Relaxed structures from a DFT study of the reaction Si* + HfCl4(g) → [1 Hf in Si's place]* + SiCl4(g) at a top Si atom (originally bonded to 4 O) on amorphous SiO2 with 1.4 free OH per nm²

They can include metastable forms and reference structures, such as a clean host or a free molecule. Learned potentials proposed many of the starting structures, and made any amorphous part.

A slab (H8HfO58Si28), relaxed in r2SCAN+rVV10 with the first 34 atoms held:
95
Lattice="12.0481 0 0 -0.1842 12.0409 0 0 0 30" pbc="T T F"
H 6.495 8.504 6
H 1.397 2.37 6.221
H 5.891 4.253 6.189
H 11.44 11.547 6.235
O 0.269 11.591 6.618
O 0.771 2.226 6.933
O 8.161 3.645 7.092
H 10.633 4.226 7.212
Si 6.606 3.958 7.436
Si 6.571 8.685 7.449
Si 0.771 0.764 7.654
O 7.192 10.182 7.744
H 2.94 4.14 7.884
Si 9.444 3.98 8.027
O 5.941 2.668 8.148
O 7.549 7.546 8.092
O 5.076 8.57 8.086
O 2.237 0.405 8.21
O 6.488 5.182 8.481
O 9.145 0.083 8.704
O 11.695 0.874 8.784
O 9.067 5.368 8.81
O 3.884 10.753 8.875
O 9.703 2.679 8.951
Si 7.654 6.183 8.968
Si 7.948 10.878 9.001
Si 3.326 0.06 9.346
Si 10.2 1.178 9.301
Si 4.285 9.267 9.312
O 8.806 9.659 9.647
O 2.968 8.441 9.835
O 6.863 11.426 10.101
O 5.329 9.28 10.562
O 2.308 11.819 10.685
Si 3.058 4.284 9.363
O 3.129 5.878 9.526
O 4.476 1.135 9.639
Si 5.376 2.457 9.63
O 4.425 3.691 10.029
O 1.828 3.626 10.204
O 7.337 6.413 10.538
O 6.701 2.364 10.557
Si 2.862 7.033 10.597
O 10.387 1.07 10.879
O 1.398 6.79 11.24
Si 9.113 9.47 11.261
O 9.13 3.202 11.608
O 10.556 10.065 11.644
O 11.8 3.195 11.739
Si 1.368 3.337 11.743
O 4.085 7.113 11.67
Si 7.052 11.556 11.703
Si 7.709 2.47 11.789
O 8.972 7.945 11.788
Si 10.482 2.305 11.933
Si 5.009 8.429 11.95
Si 7.665 6.992 12.01
Si 1.987 0.289 12.15
O 7.968 10.297 12.076
O 8.147 0.867 12.171
O 2.033 1.929 12.237
O 0.276 11.869 12.437
O 6.417 7.906 12.541
O 5.737 11.839 12.598
O 1.746 4.643 12.667
Si 1.132 6.181 12.729
O 6.926 3.04 13.04
O 4.228 9.384 12.973
Si 11.266 10.744 12.951
O 7.884 5.847 13.125
O 11.655 6.068 13.262
O 2.78 11.652 13.252
O 10.352 1.632 13.363
O 0.113 9.573 13.632
O 1.809 7.335 13.68
Si 9.143 0.574 13.941
O 10.049 11.332 13.897
Si 3.544 10.43 14.002
Si 6.171 0.001 14.257
O 7.576 11.655 14.382
Si 1.146 8.627 14.48
Si 7.197 2.664 14.608
O 6.012 1.532 14.849
Si 7.785 5.647 14.765
O 8.577 1.86 14.873
H 6.477 7.445 14.882
O 2.435 9.584 14.866
O 4.79 11.098 14.856
Hf 11.21 6.262 15.16
O 7.306 4.144 15.256
O 9.275 5.989 15.31
O 6.661 6.64 15.371
O 0.194 7.925 15.593
O 0.057 4.84 16.043
H 0.064 3.904 16.237

A slab (H8HfO58Si28), relaxed in r2SCAN+rVV10 with the first 34 atoms held:
95
Lattice="12.0481 0 0 -0.1842 12.0409 0 0 0 30" pbc="T T F"
H 6.495 8.504 6
H 1.397 2.37 6.221
H 5.891 4.253 6.189
H 11.44 11.547 6.235
O 0.269 11.591 6.618
O 0.771 2.226 6.933
O 8.161 3.645 7.092
H 10.633 4.226 7.212
Si 6.606 3.958 7.436
Si 6.571 8.685 7.449
Si 0.771 0.764 7.654
O 7.192 10.182 7.744
H 2.94 4.14 7.884
Si 9.444 3.98 8.027
O 5.941 2.668 8.148
O 7.549 7.546 8.092
O 5.076 8.57 8.086
O 2.237 0.405 8.21
O 6.488 5.182 8.481
O 9.145 0.083 8.704
O 11.695 0.874 8.784
O 9.067 5.368 8.81
O 3.884 10.753 8.875
O 9.703 2.679 8.951
Si 7.654 6.183 8.968
Si 7.948 10.878 9.001
Si 3.326 0.06 9.346
Si 10.2 1.178 9.301
Si 4.285 9.267 9.312
O 8.806 9.659 9.647
O 2.968 8.441 9.835
O 6.863 11.426 10.101
O 5.329 9.28 10.562
O 2.308 11.819 10.685
Si 3.058 4.284 9.363
O 3.129 5.878 9.526
O 4.477 1.135 9.639
Si 5.376 2.457 9.63
O 4.425 3.69 10.028
O 1.828 3.626 10.204
O 7.339 6.412 10.539
O 6.701 2.364 10.558
Si 2.863 7.033 10.597
O 10.387 1.07 10.879
O 1.399 6.79 11.24
Si 9.113 9.469 11.261
O 9.129 3.203 11.608
O 10.557 10.066 11.641
O 11.8 3.195 11.739
Si 1.368 3.337 11.743
O 4.086 7.113 11.67
Si 7.052 11.555 11.703
Si 7.708 2.47 11.788
O 8.973 7.945 11.789
Si 10.481 2.306 11.933
Si 7.666 6.993 12.011
Si 5.01 8.429 11.95
Si 1.987 0.29 12.149
O 7.969 10.297 12.076
O 8.147 0.867 12.172
O 2.033 1.93 12.236
O 0.275 11.872 12.435
O 6.419 7.908 12.539
O 5.737 11.838 12.598
O 1.747 4.643 12.667
Si 1.133 6.181 12.729
Si 11.266 10.745 12.948
O 6.926 3.041 13.039
O 4.227 9.384 12.972
O 7.884 5.85 13.128
O 11.656 6.065 13.263
O 2.779 11.653 13.252
O 10.351 1.632 13.363
O 0.115 9.576 13.629
O 1.807 7.336 13.681
Si 9.142 0.574 13.94
O 10.047 11.332 13.894
Si 3.543 10.43 14.002
Si 6.17 0.001 14.256
O 7.574 11.655 14.382
Si 1.145 8.63 14.478
Si 7.197 2.664 14.608
O 6.011 1.532 14.849
Si 7.787 5.646 14.768
O 8.575 1.859 14.873
H 6.518 7.471 14.94
O 2.434 9.585 14.866
O 4.789 11.099 14.856
Hf 11.212 6.264 15.16
O 7.307 4.144 15.257
O 9.278 5.99 15.31
O 6.66 6.63 15.382
O 0.19 7.931 15.591
O 0.067 4.855 16.054
H 0.102 3.921 16.253
